Relaxed crystal structures

TiNb5 (Cmmm), relaxed in r2SCAN:
{"group": "Cmmm", "cell": {"a": 4.658, "b": 13.899, "c": 3.309}, "sites": [["Ti", "2a", 0, 0, 0], ["Nb", "2c", 0.5, 0, 0.5], ["Nb", "4i", 0, 0.3373, 0], ["Nb", "4j", 0, 0.1701, 0.5]]}

TiNb5 (C2/m), relaxed in r2SCAN:
{"group": "C2/m", "cell": {"a": 9.87, "b": 4.631, "c": 5.791, "beta": 125.94}, "sites": [["Ti", "2a", 0, 0, 0], ["Nb", "2c", 0, 0, 0.5], ["Nb", "4i", 0.3283, 0, 0.6535], ["Nb", "4i", 0.3374, 0, 0.1597]]}
